Relaxed point defects in PAs4In5 (P21)

Each is one defect in a periodic cell, named by the atoms that it adds and removes. Nearby atoms may have rearranged, and its site needn't be the most stable one. Unless it was free, the lattice is the bulk crystal's, which may come from another functional.

One P vacancy (As24In30P5, charge -3), relaxed in r2SCAN:
59
Lattice="-7.4133 -7.0345 -0.0003 3.705 -7.0345 -10.7035 3.7083 -7.0345 10.7038" pbc="T T T"
In -2.618 -13.501 -8.778
As 2.521 -7.998 -8.629
In -1.618 -10.407 -7.029
As -1.374 -14.877 -6.618
As 1.032 -11.393 -6.511
In 1.265 -7.056 -6.496
As -1.254 -7.802 -6.43
As -2.354 -11.394 -4.47
In 2.388 -10.598 -4.354
In -2.418 -14.063 -4.317
As 4.935 -11.417 -4.282
In -4.879 -10.617 -4.25
As 2.482 -7.937 -4.308
In -2.465 -7.021 -4.236
P -1.25 -14.958 -2.192
In -1.219 -10.531 -2.233
P -1.233 -7.949 -2.177
In 1.179 -7.075 -2.177
In -1.245 -17.57 -2.07
In 1.189 -14.108 -2.089
As 1.279 -11.44 -2.084
As 1.235 -4.423 -2.109
In -1.231 -3.429 -2.147
In -2.413 -14.105 -0.056
In -2.473 -7.084 -0.098
As 2.432 -15.05 0.025
In 4.897 -14.086 0.001
As -2.429 -11.44 -0.032
As -4.97 -7.962 0.018
As 2.479 -7.913 -0.024
As -2.434 -4.445 -0.046
In -4.955 -10.594 0.052
In 2.581 -10.563 0.078
As 5.111 -11.411 0.214
In 2.422 -17.851 0.625
As -1.176 -15.042 2.091
In 1.238 -13.927 2.114
P 1.242 -11.358 2.126
In -1.192 -10.546 2.137
As -1.24 -7.903 2.111
In 1.246 -7.009 2.145
In -1.193 -3.619 2.117
P 1.26 -4.443 2.159
In -0.674 -17.807 2.456
In -2.423 -14.101 4.228
In 2.443 -10.582 4.243
In -4.976 -10.509 4.213
In -2.578 -7.011 4.242
As -2.471 -11.429 4.3
As 4.933 -11.443 4.32
As 2.473 -7.924 4.29
As -1.252 -14.965 6.442
As 1.215 -11.397 6.441
As -1.293 -7.901 6.401
In -1.303 -10.568 6.542
In 1.227 -7.048 6.465
In -2.528 -14.061 8.595
P 2.438 -7.886 8.567
As -2.447 -11.399 8.802

One P vacancy (As24In30P5, charge +1), relaxed in r2SCAN:
59
Lattice="-7.4133 -7.0345 -0.0003 3.705 -7.0345 -10.7035 3.7083 -7.0345 10.7038" pbc="T T T"
As 2.499 -7.862 -8.582
In -2.557 -13.634 -8.424
In -1.413 -10.701 -6.569
As 1.151 -11.441 -6.492
As -1.282 -14.9 -6.44
As -1.302 -8.021 -6.449
In 1.179 -7.092 -6.432
As -2.439 -11.461 -4.267
As 4.894 -11.405 -4.303
In 2.379 -10.547 -4.298
As 2.425 -7.915 -4.259
In -2.477 -14.106 -4.217
In -4.945 -10.616 -4.235
In -2.476 -7.108 -4.24
In -1.304 -17.493 -2.151
In 1.155 -14.089 -2.173
In -1.208 -3.451 -2.212
P -1.259 -14.936 -2.132
As 1.267 -11.444 -2.086
In -1.198 -10.487 -2.118
P -1.255 -7.917 -2.142
In 1.164 -7.045 -2.101
As 1.247 -4.383 -2.044
In 2.679 -17.444 -0.409
In 4.982 -14.085 -0.067
In -2.486 -7.061 -0.058
As 2.45 -14.89 -0.002
In -2.452 -14.1 -0.021
As -2.482 -11.423 0.007
As 2.47 -7.935 0.012
As -2.379 -4.394 -0.008
As 5.066 -11.446 0.062
In 2.539 -10.581 0.086
In -4.976 -10.473 0.126
As -5.027 -7.764 0.131
As -1.185 -15.074 2.122
P 1.259 -11.433 2.139
In -1.157 -10.553 2.107
As -1.218 -7.91 2.097
In 1.246 -6.982 2.145
In -0.922 -17.796 2.24
In 1.2 -13.988 2.188
P 1.232 -4.404 2.164
In -1.152 -3.484 2.167
As -2.477 -11.46 4.221
In 2.462 -10.554 4.213
In -4.979 -10.546 4.22
In -2.449 -14.13 4.274
As 4.955 -11.481 4.297
As 2.457 -7.915 4.284
In -2.475 -7.054 4.254
As 1.267 -11.484 6.389
In -1.225 -10.584 6.354
As -1.242 -7.933 6.411
As -1.258 -14.994 6.46
In 1.243 -7.023 6.457
As -2.56 -11.468 8.491
P 2.446 -7.918 8.53
In -2.538 -14.127 8.598

One P vacancy (As24In30P5, charge -1), loosely relaxed in r2SCAN:
59
Lattice="-7.4133 -7.0345 -0.0003 3.705 -7.0345 -10.7035 3.7083 -7.0345 10.7038" pbc="T T T"
As 2.396 -8.005 -8.61
In -2.775 -13.634 -8.412
In -1.267 -10.597 -7.143
As -1.325 -14.894 -6.493
As 1.232 -11.44 -6.482
As -1.333 -7.971 -6.463
In 1.154 -7.109 -6.451
As -2.309 -11.36 -4.582
In -2.458 -14.004 -4.264
As 4.965 -11.41 -4.282
In -4.847 -10.606 -4.289
In 2.45 -10.533 -4.294
As 2.449 -7.89 -4.28
In -2.488 -7.087 -4.24
In -1.23 -10.497 -2.255
P -1.276 -14.927 -2.175
In 1.15 -14.09 -2.172
In -1.179 -3.436 -2.202
In -1.222 -17.518 -2.114
As 1.246 -11.434 -2.123
P -1.269 -7.917 -2.141
In 1.156 -7.03 -2.132
As 1.295 -4.368 -2.099
In 4.912 -14.099 -0.074
In -2.518 -7.027 -0.063
As -2.386 -4.39 -0.062
As 2.418 -14.899 -0.026
In -2.421 -14.132 -0.009
As -2.454 -11.431 -0.041
As 4.994 -11.448 0.048
As 2.47 -7.926 -0.016
In 2.48 -10.574 0.062
In -4.952 -10.481 0.092
As -5.063 -7.774 0.173
In 2.562 -17.532 0.501
As -1.148 -15.16 2.119
In 1.219 -13.953 2.127
P 1.221 -11.396 2.139
In -1.199 -10.546 2.126
As -1.235 -7.903 2.087
In 1.251 -7.005 2.135
In -1.117 -3.624 2.097
In -0.937 -18.004 2.239
P 1.303 -4.431 2.152
In -2.413 -14.142 4.248
In 2.43 -10.561 4.223
In -4.951 -10.543 4.219
In -2.507 -7.048 4.245
As -2.447 -11.455 4.31
As 4.908 -11.489 4.324
As 2.471 -7.917 4.279
As 1.256 -11.46 6.416
As -1.26 -7.939 6.403
As -1.282 -14.963 6.494
In 1.239 -7.036 6.453
In -1.255 -10.603 6.559
P 2.451 -7.898 8.534
In -2.551 -14.029 8.648
As -2.443 -11.373 8.852

One P vacancy (As24In30P5, charge -2, atomic moments summing to 0.5 μB), relaxed in r2SCAN:
59
Lattice="-7.4133 -7.0345 -0.0003 3.705 -7.0345 -10.7035 3.7083 -7.0345 10.7038" pbc="T T T"
In -2.611 -13.627 -8.562
As 2.48 -7.973 -8.611
In -1.556 -10.581 -7.129
As -1.32 -14.916 -6.515
As 1.072 -11.403 -6.518
As -1.303 -7.937 -6.471
In 1.193 -7.087 -6.471
As -2.344 -11.383 -4.521
In -2.445 -14.037 -4.278
As 4.928 -11.414 -4.276
In -4.875 -10.619 -4.265
In 2.388 -10.569 -4.338
As 2.46 -7.916 -4.295
In -2.475 -7.069 -4.262
P -1.262 -14.942 -2.177
In -1.217 -10.511 -2.245
P -1.248 -7.93 -2.17
In 1.167 -7.051 -2.157
In -1.199 -3.43 -2.186
In -1.243 -17.546 -2.087
In 1.173 -14.099 -2.128
As 1.271 -11.436 -2.096
As 1.266 -4.396 -2.097
In -2.473 -7.047 -0.086
As -2.386 -4.411 -0.063
As 2.438 -14.97 -0.003
In -2.425 -14.104 -0.039
In 4.916 -14.078 -0.029
As -2.439 -11.426 -0.043
As 2.472 -7.914 -0.019
In 2.557 -10.562 0.076
In -4.951 -10.537 0.076
As -4.995 -7.872 0.071
As 5.089 -11.418 0.167
In 2.504 -17.696 0.527
As -1.176 -15.063 2.102
In 1.23 -13.938 2.115
P 1.238 -11.375 2.127
In -1.19 -10.546 2.125
As -1.234 -7.902 2.1
In 1.247 -6.995 2.14
In -1.165 -3.6 2.113
P 1.272 -4.425 2.161
In -0.793 -17.848 2.407
In -2.425 -14.117 4.241
In 2.422 -10.563 4.234
In -4.957 -10.549 4.23
In -2.529 -7.015 4.249
As 4.894 -11.473 4.337
As -2.451 -11.444 4.3
As 2.466 -7.913 4.286
As 1.235 -11.439 6.426
As -1.272 -7.919 6.403
As -1.267 -14.97 6.461
In -1.275 -10.587 6.54
In 1.232 -7.039 6.465
In -2.541 -14.045 8.608
P 2.446 -7.889 8.553
As -2.451 -11.389 8.811

One P vacancy (As24In30P5, charge -4, atomic moments summing to 0.6 μB), relaxed in r2SCAN:
59
Lattice="-7.4133 -7.0345 -0.0003 3.705 -7.0345 -10.7035 3.7083 -7.0345 10.7038" pbc="T T T"
In -2.531 -13.445 -8.669
As 2.563 -7.956 -8.616
In -1.589 -10.576 -7.025
As -1.342 -14.92 -6.56
As 1.106 -11.402 -6.473
In 1.237 -7.042 -6.505
As -1.26 -7.883 -6.435
As -2.384 -11.408 -4.442
In -2.423 -14.071 -4.291
As 4.969 -11.434 -4.268
In -4.908 -10.62 -4.286
In 2.437 -10.598 -4.338
As 2.476 -7.932 -4.312
In -2.459 -7.017 -4.265
P -1.248 -14.969 -2.176
In -1.253 -10.504 -2.244
P -1.249 -7.923 -2.175
In 1.173 -7.071 -2.178
In -1.22 -17.585 -2.069
In 1.184 -14.094 -2.077
As 1.238 -11.425 -2.104
As 1.229 -4.419 -2.119
In -1.255 -3.455 -2.108
In -2.426 -14.09 -0.058
In -2.495 -7.055 -0.093
As 2.431 -15.035 0.03
In 4.901 -14.084 0.009
As -2.428 -11.43 -0.042
In -4.95 -10.582 0.04
In 2.546 -10.575 0.048
As -4.986 -7.953 0.045
As 2.468 -7.914 -0.025
As -2.514 -4.413 -0.008
As 5.055 -11.413 0.166
In 2.273 -17.83 0.642
As -1.203 -14.998 2.089
In 1.236 -13.938 2.132
P 1.253 -11.361 2.135
In -1.179 -10.552 2.123
As -1.245 -7.906 2.106
In 1.237 -6.999 2.144
P 1.26 -4.433 2.149
In -1.194 -3.585 2.118
In -0.618 -17.764 2.292
In -2.439 -14.094 4.228
As 4.983 -11.419 4.231
In 2.482 -10.588 4.243
In -4.957 -10.533 4.221
As -2.449 -11.434 4.277
As 2.458 -7.922 4.295
In -2.552 -7.013 4.262
As -1.254 -14.967 6.438
As 1.228 -11.391 6.438
As -1.281 -7.909 6.425
In -1.301 -10.575 6.517
In 1.233 -7.06 6.489
In -2.526 -14.068 8.601
P 2.445 -7.909 8.581
As -2.422 -11.408 8.767

One As vacancy (As23In30P6, charge +3), relaxed in r2SCAN:
59
Lattice="-7.4133 -7.0345 -0.0003 3.705 -7.0345 -10.7035 3.7083 -7.0345 10.7038" pbc="T T T"
In -2.449 -13.991 -8.608
P -2.478 -11.432 -8.616
As 2.492 -7.884 -8.631
In -1.794 -10.395 -6.461
As -1.321 -14.911 -6.42
As -1.273 -7.869 -6.408
In 1.243 -7.097 -6.442
As 5.019 -11.48 -4.313
In -5.005 -10.56 -4.258
In -2.456 -14.081 -4.186
As -2.476 -11.441 -4.213
As 2.455 -7.894 -4.245
In -2.488 -7.018 -4.2
In 2.733 -10.426 -3.812
In -1.253 -3.451 -2.18
In -1.203 -17.527 -2.149
P -1.261 -14.964 -2.137
In 1.129 -14.107 -2.109
As 1.177 -11.462 -2.058
In -1.239 -10.412 -2.132
P -1.252 -7.877 -2.15
In 1.149 -7.021 -2.095
As 1.211 -4.392 -2.084
In 4.941 -14.051 -0.098
In -2.492 -7.066 -0.075
In 2.426 -17.51 0.032
As 2.452 -14.9 0.007
In -2.462 -14.108 -0.039
As -2.403 -11.457 -0.013
As 4.95 -11.422 -0.031
In -4.869 -10.576 0.017
As -4.961 -7.932 -0.02
As 2.457 -7.925 -0.01
As -2.53 -4.421 -0.037
In 2.458 -10.566 0.094
In -0.895 -3.381 1.643
As -1.183 -7.905 2.049
In -1.219 -17.607 2.107
As -1.224 -14.958 2.119
In 1.212 -13.976 2.139
In -1.144 -10.58 2.113
P 1.325 -4.426 2.124
P 1.26 -11.422 2.174
In 1.29 -7.001 2.155
In 2.489 -10.574 4.232
In -4.966 -10.528 4.207
In -2.453 -14.05 4.267
As 4.971 -11.492 4.268
As -2.462 -11.391 4.266
As 2.491 -7.928 4.28
In -2.455 -7.626 4.271
As -1.25 -14.952 6.424
As 1.253 -11.423 6.404
In -1.234 -10.582 6.455
As -1.214 -7.91 6.498
In 1.296 -7.098 6.458
In -2.543 -14.099 8.556
As -2.472 -11.452 8.607
P 2.462 -7.92 8.559

One As vacancy (As23In30P6, charge -3), loosely relaxed in r2SCAN:
59
Lattice="-7.4133 -7.0345 -0.0003 3.705 -7.0345 -10.7035 3.7083 -7.0345 10.7038" pbc="T T T"
As 2.519 -7.848 -8.589
In -2.422 -13.967 -8.476
P -2.316 -11.373 -8.392
In 2.581 -10.55 -8.191
As -1.132 -14.934 -6.383
As -1.291 -7.83 -6.434
In 1.243 -6.997 -6.408
In -0.991 -10.504 -6.24
In 1.759 -11.045 -5.417
As 4.673 -11.392 -4.4
As 2.391 -8.201 -4.375
In -2.583 -14.144 -4.292
As -2.534 -11.462 -4.25
In -4.977 -10.53 -4.23
In -2.432 -7.053 -4.199
As 1.339 -11.4 -2.471
In -1.359 -17.549 -2.275
In 1.188 -7.11 -2.267
P -1.269 -14.957 -2.199
In 1.157 -14.038 -2.173
In -1.163 -10.569 -2.168
P -1.254 -7.949 -2.107
As 1.211 -4.423 -2.088
In -1.255 -3.448 -2.028
In -2.46 -14.105 -0.091
In 2.439 -10.574 -0.131
As 2.443 -14.911 -0.003
In 4.964 -14.043 -0.03
As -2.377 -11.443 0.021
As 4.983 -11.392 0.008
In -4.89 -10.587 0.04
As -4.936 -7.916 0.036
As 2.443 -7.906 -0.049
In -2.435 -7.013 -0.008
In 2.462 -17.586 0.118
As -2.422 -4.346 0.197
As -1.22 -14.949 2.096
In 1.221 -13.935 2.134
P 1.276 -11.365 2.068
In 1.232 -6.951 2.121
P 1.338 -4.381 2.132
In -1.061 -17.602 2.159
In -1.153 -10.512 2.167
As -1.258 -7.859 2.213
In 2.462 -10.554 4.209
In -2.474 -14.095 4.269
As -2.411 -11.456 4.31
As 4.971 -11.38 4.273
In -4.932 -10.587 4.277
As 2.44 -7.907 4.288
In -2.341 -6.788 4.502
As -1.249 -14.919 6.465
As 1.326 -11.444 6.47
In -1.193 -10.673 6.517
As -1.189 -8.073 6.525
In 1.227 -6.99 6.488
In -2.545 -14.089 8.63
P 2.454 -7.899 8.573
As -2.543 -11.442 8.656

One As vacancy (As23In30P6, charge +1), relaxed in r2SCAN:
59
Lattice="-7.4133 -7.0345 -0.0003 3.705 -7.0345 -10.7035 3.7083 -7.0345 10.7038" pbc="T T T"
In -2.433 -14.029 -8.558
As 2.48 -7.881 -8.59
P -2.361 -11.462 -8.521
As -1.199 -14.876 -6.399
In -1.085 -10.745 -6.383
As -1.22 -8.031 -6.4
In 1.208 -7.038 -6.397
In 1.154 -13.554 -6.288
In 2.338 -10.733 -4.369
As 4.896 -11.44 -4.347
In -4.946 -10.56 -4.281
As 2.414 -8.054 -4.305
In -2.514 -14.15 -4.231
As -2.461 -11.497 -4.246
In -2.446 -7.084 -4.219
In -1.321 -17.509 -2.163
In -1.223 -3.475 -2.217
P -1.286 -14.95 -2.133
In 1.148 -14.115 -2.123
As 1.236 -11.467 -2.1
In -1.237 -10.531 -2.12
P -1.263 -7.952 -2.121
In 1.156 -7.128 -2.147
As 1.236 -4.463 -2.132
In 4.95 -14.095 -0.088
As -2.526 -4.436 -0.084
In 2.406 -17.568 0.043
As 2.451 -14.934 0.016
In -2.455 -14.073 -0.019
As 5.002 -11.449 0.028
In -4.909 -10.574 -0.006
As -4.967 -7.923 -0.03
As 2.455 -7.919 0.009
In -2.451 -7.1 -0.016
As -2.413 -11.409 0.069
In 2.502 -10.569 0.085
In -0.956 -3.395 1.695
As -1.201 -14.974 2.123
In 1.212 -6.971 2.145
P 1.317 -4.382 2.138
In -1.086 -17.616 2.165
In 1.249 -14.014 2.183
P 1.225 -11.416 2.156
In -1.182 -10.454 2.216
As -1.306 -7.743 2.269
In 2.467 -10.552 4.212
In -4.92 -10.504 4.243
In -2.463 -14.112 4.273
As -2.469 -11.46 4.28
As 4.966 -11.444 4.262
As 2.455 -7.911 4.274
As -1.241 -14.958 6.441
As 1.229 -11.448 6.38
In -1.273 -10.522 6.409
As -1.284 -7.845 6.394
In 1.239 -7.059 6.463
P 2.463 -7.93 8.534
In -2.547 -14.058 8.555
As -2.536 -11.401 8.569

One As vacancy (As23In30P6, charge -1), relaxed in r2SCAN:
59
Lattice="-7.4133 -7.0345 -0.0003 3.705 -7.0345 -10.7035 3.7083 -7.0345 10.7038" pbc="T T T"
In -2.516 -14.029 -8.567
As 2.443 -7.897 -8.609
P -2.42 -11.455 -8.519
In 2.625 -10.535 -8.079
In 1.215 -6.99 -6.459
As -1.323 -15.018 -6.425
In -1.028 -10.966 -6.377
As -1.187 -8.121 -6.408
In 0.944 -13.633 -6.306
In 2.461 -10.63 -4.994
As 4.96 -11.436 -4.329
In -4.973 -10.562 -4.267
As 2.379 -7.997 -4.329
In -2.41 -7.095 -4.254
In -2.548 -14.154 -4.24
As -2.502 -11.493 -4.229
As 1.368 -11.357 -2.424
In -1.264 -17.493 -2.157
P -1.267 -14.924 -2.153
In 1.153 -13.999 -2.172
In -1.15 -10.523 -2.168
P -1.284 -7.921 -2.098
In 1.146 -7.112 -2.149
As 1.231 -4.444 -2.105
In -1.246 -3.491 -2.018
In 4.939 -14.099 -0.082
In 2.472 -10.584 -0.059
As 2.425 -14.926 -0.033
In -2.461 -14.058 -0.046
As -2.382 -11.393 0.017
As 4.985 -11.442 0
In -4.902 -10.554 0.011
As -4.966 -7.899 -0.02
As 2.444 -7.921 0.008
In -2.466 -6.993 0.01
In 2.481 -17.598 0.085
As -2.411 -4.338 0.267
In -1.132 -17.608 2.15
As -1.202 -14.962 2.1
P 1.256 -11.425 2.103
In 1.189 -6.945 2.14
P 1.331 -4.389 2.109
In 1.281 -14.045 2.191
In -1.159 -10.471 2.176
As -1.333 -7.761 2.28
In -4.876 -10.642 4.204
In 2.431 -10.541 4.22
In -2.457 -14.127 4.267
As -2.39 -11.476 4.277
As 4.93 -11.398 4.266
As 2.441 -7.9 4.269
As -1.32 -7.838 6.35
As -1.229 -14.956 6.439
In -1.238 -10.519 6.423
As 1.264 -11.437 6.461
In 1.214 -7.047 6.46
P 2.446 -7.933 8.532
In -2.552 -14.068 8.555
As -2.48 -11.405 8.594

One As vacancy (As23In30P6, charge -2, atomic moments summing to 0.5 μB), relaxed in r2SCAN:
59
Lattice="-7.4133 -7.0345 -0.0003 3.705 -7.0345 -10.7035 3.7083 -7.0345 10.7038" pbc="T T T"
As 2.502 -7.862 -8.601
In -2.446 -13.98 -8.517
P -2.323 -11.395 -8.419
In 2.603 -10.55 -8.192
As -1.192 -14.945 -6.399
As -1.243 -7.911 -6.414
In 1.253 -6.986 -6.427
In -1.014 -10.625 -6.246
In 1.94 -10.929 -5.314
As 4.707 -11.4 -4.403
As 2.378 -8.172 -4.376
In -2.58 -14.166 -4.272
As -2.533 -11.491 -4.226
In -4.978 -10.533 -4.248
In -2.424 -7.059 -4.208
As 1.348 -11.385 -2.437
In -1.365 -17.533 -2.244
P -1.276 -14.951 -2.182
In -1.157 -10.56 -2.158
In 1.178 -7.128 -2.233
In 1.143 -14.017 -2.148
P -1.261 -7.945 -2.103
As 1.222 -4.444 -2.106
In -1.245 -3.464 -2.04
In -2.46 -14.091 -0.07
In 2.445 -10.583 -0.088
As 2.442 -14.915 -0.006
In 4.962 -14.059 -0.049
As -2.375 -11.427 0.026
As 4.984 -11.406 0.013
In -4.884 -10.576 0.012
As -4.94 -7.908 0.013
As 2.446 -7.915 -0.029
In -2.444 -7 -0.008
In 2.464 -17.586 0.1
As -2.421 -4.338 0.2
As -1.209 -14.952 2.102
P 1.262 -11.386 2.095
In 1.236 -6.938 2.127
P 1.346 -4.375 2.107
In -1.069 -17.602 2.159
In 1.244 -13.972 2.159
In -1.161 -10.5 2.18
As -1.264 -7.823 2.224
In -4.931 -10.599 4.249
In 2.452 -10.546 4.216
In -2.462 -14.099 4.27
As -2.422 -11.455 4.305
As 4.961 -11.382 4.267
As 2.448 -7.901 4.281
In -2.452 -6.8 4.476
As -1.237 -14.926 6.456
As 1.295 -11.437 6.461
In -1.219 -10.622 6.488
As -1.213 -7.992 6.504
In 1.243 -6.997 6.478
In -2.542 -14.074 8.604
As -2.548 -11.422 8.631
P 2.461 -7.909 8.559

One As vacancy (As23In30P6, charge -4, atomic moments summing to 0.6 μB), relaxed in r2SCAN:
59
Lattice="-7.4133 -7.0345 -0.0003 3.705 -7.0345 -10.7035 3.7083 -7.0345 10.7038" pbc="T T T"
As 2.483 -7.944 -8.562
In -2.48 -13.995 -8.47
P -2.367 -11.404 -8.435
In 2.36 -10.709 -8.067
As -1.126 -14.926 -6.397
In 1.32 -13.575 -6.358
In -0.76 -10.627 -6.395
As -1.273 -7.9 -6.438
In 1.229 -6.993 -6.414
In 1.969 -10.885 -5.092
As 4.77 -11.401 -4.352
In -2.531 -14.093 -4.288
As -2.443 -11.422 -4.343
As 2.423 -8.076 -4.327
In -4.919 -10.559 -4.249
In -2.433 -7.057 -4.237
As 1.306 -11.408 -2.343
In -1.31 -17.547 -2.24
P -1.254 -14.957 -2.188
In 1.176 -14.061 -2.173
In -1.195 -10.555 -2.19
In 1.185 -7.067 -2.222
P -1.252 -7.941 -2.132
As 1.215 -4.39 -2.095
In -1.27 -3.454 -2.057
In -2.454 -14.099 -0.088
In 2.431 -10.575 -0.078
As 2.449 -14.95 -0.008
In 4.968 -14.065 0.009
As -2.42 -11.441 -0.004
As 4.968 -11.402 0.007
As -4.951 -7.922 0.044
As 2.449 -7.907 -0.025
In -2.436 -7.036 -0.021
In 2.471 -17.637 0.105
In -4.948 -10.592 0.085
As -2.413 -4.374 0.153
In -1.083 -17.605 2.139
As -1.218 -14.945 2.099
In 1.247 -13.969 2.148
P 1.282 -11.395 2.091
In -1.149 -10.541 2.126
In 1.216 -6.947 2.13
As -1.256 -7.9 2.188
P 1.228 -4.382 2.155
In -4.959 -10.572 4.243
In 2.457 -10.553 4.215
In -2.476 -14.091 4.277
As -2.43 -11.451 4.278
As 4.969 -11.374 4.271
As 2.434 -7.905 4.296
As 1.302 -11.439 6.445
As -1.258 -7.983 6.411
As -1.249 -14.935 6.465
In -1.209 -10.596 6.468
In 1.204 -7.007 6.502
In -2.548 -14.096 8.626
As -2.508 -11.443 8.625
P 2.443 -7.904 8.584

One In vacancy (As24In29P6, charge -3), relaxed in r2SCAN:
59
Lattice="-7.4133 -7.0345 -0.0003 3.705 -7.0345 -10.7035 3.7083 -7.0345 10.7038" pbc="T T T"
As 2.511 -7.905 -8.592
P -2.424 -11.449 -8.532
In -2.389 -14.066 -8.413
In -1.098 -10.576 -6.488
As -0.911 -14.873 -6.413
As 1.245 -11.733 -6.444
As -1.267 -7.901 -6.42
In 1.24 -7.053 -6.434
In -2.391 -14.147 -4.372
In 2.403 -10.578 -4.415
As -2.427 -11.454 -4.327
As 4.934 -11.447 -4.312
In -4.917 -10.578 -4.273
As 2.476 -7.911 -4.27
In -2.464 -7.037 -4.213
In 1.249 -14.149 -2.267
In -1.259 -17.509 -2.196
P -1.236 -14.931 -2.182
As 1.252 -11.455 -2.151
In -1.228 -10.52 -2.17
P -1.258 -7.927 -2.132
In 1.168 -7.069 -2.137
As 1.22 -4.4 -2.108
In -1.262 -3.454 -2.133
In -2.456 -14.078 -0.086
As 2.45 -14.961 -0.017
In 4.959 -14.096 -0.045
As -2.45 -11.423 0.009
As 4.964 -11.427 -0.01
In 2.447 -10.561 0.02
As -4.948 -7.897 0.016
As 2.446 -7.901 0.023
As -2.427 -4.426 0.035
In 2.476 -17.634 0.055
In -4.973 -10.557 0.078
In -2.378 -7.122 0.073
In -1.125 -17.615 2.119
As -1.23 -14.955 2.102
In 1.237 -13.992 2.13
P 1.238 -11.417 2.131
In -1.171 -10.424 2.126
In 1.085 -7.006 2.154
P 1.225 -4.405 2.161
In -1.225 -3.543 2.255
As -1.396 -7.819 2.402
In -4.978 -10.452 4.217
In 2.451 -10.537 4.214
In -2.494 -14.053 4.27
As -2.463 -11.425 4.256
As 4.958 -11.426 4.26
As 2.425 -7.89 4.29
As -1.418 -7.812 6.123
As -1.256 -14.956 6.439
As 1.236 -11.417 6.414
In -1.252 -10.417 6.407
In 1.083 -7.095 6.485
P 2.445 -7.908 8.541
In -2.546 -14.072 8.592
As -2.475 -11.416 8.57

One In vacancy (As24In29P6, charge -2, atomic moments summing to 0.6 μB), relaxed in r2SCAN:
59
Lattice="-7.4133 -7.0345 -0.0003 3.705 -7.0345 -10.7035 3.7083 -7.0345 10.7038" pbc="T T T"
As 2.544 -7.906 -8.58
In -2.357 -14.033 -8.458
P -2.413 -11.435 -8.527
In -1.088 -10.572 -6.473
As -0.93 -14.898 -6.397
As 1.249 -11.758 -6.439
As -1.256 -7.901 -6.423
In 1.245 -7.041 -6.442
In 2.393 -10.572 -4.418
In -2.388 -14.132 -4.344
As -2.424 -11.448 -4.324
As 4.929 -11.434 -4.309
In -4.918 -10.579 -4.266
As 2.483 -7.912 -4.283
In -2.465 -7.036 -4.217
In -1.264 -17.51 -2.177
P -1.252 -14.934 -2.159
In 1.206 -14.118 -2.244
As 1.25 -11.442 -2.152
In -1.232 -10.511 -2.166
P -1.255 -7.919 -2.132
In 1.173 -7.069 -2.145
As 1.217 -4.402 -2.108
In -1.264 -3.455 -2.133
In -2.472 -14.066 -0.069
As 2.471 -14.958 -0.027
In 4.977 -14.09 -0.044
As -2.452 -11.414 0.013
As 4.963 -11.429 -0.001
In 2.447 -10.561 0.028
As -4.943 -7.898 -0.003
As 2.437 -7.903 0.021
As -2.421 -4.419 0.04
In 2.484 -17.629 0.058
In -4.974 -10.558 0.075
In -2.371 -7.109 0.07
In -1.126 -17.619 2.127
As -1.224 -14.964 2.095
In 1.239 -13.995 2.123
P 1.234 -11.421 2.129
In -1.166 -10.415 2.122
In 1.07 -6.998 2.136
P 1.227 -4.397 2.161
In -1.224 -3.544 2.271
As -1.418 -7.815 2.427
As -2.454 -11.45 4.24
In -4.958 -10.487 4.223
In 2.446 -10.549 4.212
In -2.487 -14.076 4.259
As 4.958 -11.422 4.266
As 2.423 -7.902 4.259
As -1.423 -7.847 6.177
As -1.258 -14.96 6.437
As 1.232 -11.413 6.415
In -1.271 -10.466 6.396
In 1.112 -7.064 6.427
P 2.415 -7.91 8.522
In -2.567 -14.07 8.57
As -2.481 -11.417 8.576

One interstitial P atom (As24In30P7, charge +1), relaxed in r2SCAN:
61
Lattice="-7.4133 -7.0345 -0.0003 3.705 -7.0345 -10.7035 3.7083 -7.0345 10.7038" pbc="T T T"
In -2.336 -13.974 -8.744
P -2.437 -11.403 -8.676
As 2.55 -7.706 -8.745
P 2.531 -6.296 -6.848
As -1.259 -14.907 -6.514
In -1.353 -10.628 -6.518
As 1.208 -11.363 -6.423
As -1.445 -7.978 -6.366
In 0.984 -7.743 -5.591
As 5.017 -11.497 -4.391
In -4.971 -10.567 -4.403
In -2.504 -14.079 -4.348
As -2.499 -11.45 -4.308
In 2.493 -10.834 -4.178
In -2.578 -7.03 -4.162
As 2.644 -8.245 -3.691
In -1.249 -17.489 -2.269
P -1.262 -14.936 -2.238
In -1.281 -10.47 -2.187
P -1.259 -7.901 -2.156
As 1.213 -4.386 -2.209
In -1.243 -3.432 -2.171
In 1.138 -14.128 -2.121
As 1.144 -11.497 -2.048
In 1.115 -7.001 -1.939
In 4.908 -13.929 -0.172
In -2.446 -14.05 -0.141
As 4.93 -11.313 -0.114
As -4.868 -7.911 -0.145
In 2.523 -17.584 -0.02
As 2.498 -14.943 -0.029
As -2.477 -11.407 -0.042
In -4.968 -10.558 -0.035
In 2.431 -10.474 0.008
In -2.401 -7.009 -0.048
As -2.396 -4.347 0.012
As 2.462 -7.838 0.132
In -1.084 -17.425 1.912
As -1.156 -14.823 2.033
In 1.321 -13.933 2.08
P 1.234 -11.396 2.083
In -1.191 -10.552 2.086
As -1.206 -7.898 2.117
P 1.218 -4.329 2.09
In 1.231 -6.916 2.249
In -1.187 -3.411 2.177
As 5.02 -11.34 4.001
In -4.95 -10.514 4.134
In -2.455 -14.052 4.205
As -2.471 -11.415 4.221
In 2.399 -10.639 4.184
In -2.472 -7.003 4.246
As 2.507 -7.981 4.292
As -1.324 -14.96 6.39
As 1.23 -11.426 6.412
In -1.264 -10.519 6.376
As -1.246 -7.876 6.416
In 1.289 -7.1 6.45
In -2.564 -14.04 8.523
As -2.48 -11.398 8.548
P 2.459 -7.901 8.562
